Relaxed crystal structures

AlSi2C2N (P3m1), relaxed in r2SCAN+rVV10:
{"group": "P3m1", "cell": {"a": 3.079, "c": 7.564}, "sites": [["Al", "1a", 0, 0, 0], ["C", "1a", 0, 0, 0.2603], ["Si", "1b", "1/3", "2/3", 0.3384], ["C", "1b", "1/3", "2/3", 0.5924], ["Si", "1c", "2/3", "1/3", 0.6708], ["N", "1c", "2/3", "1/3", 0.9072]]}
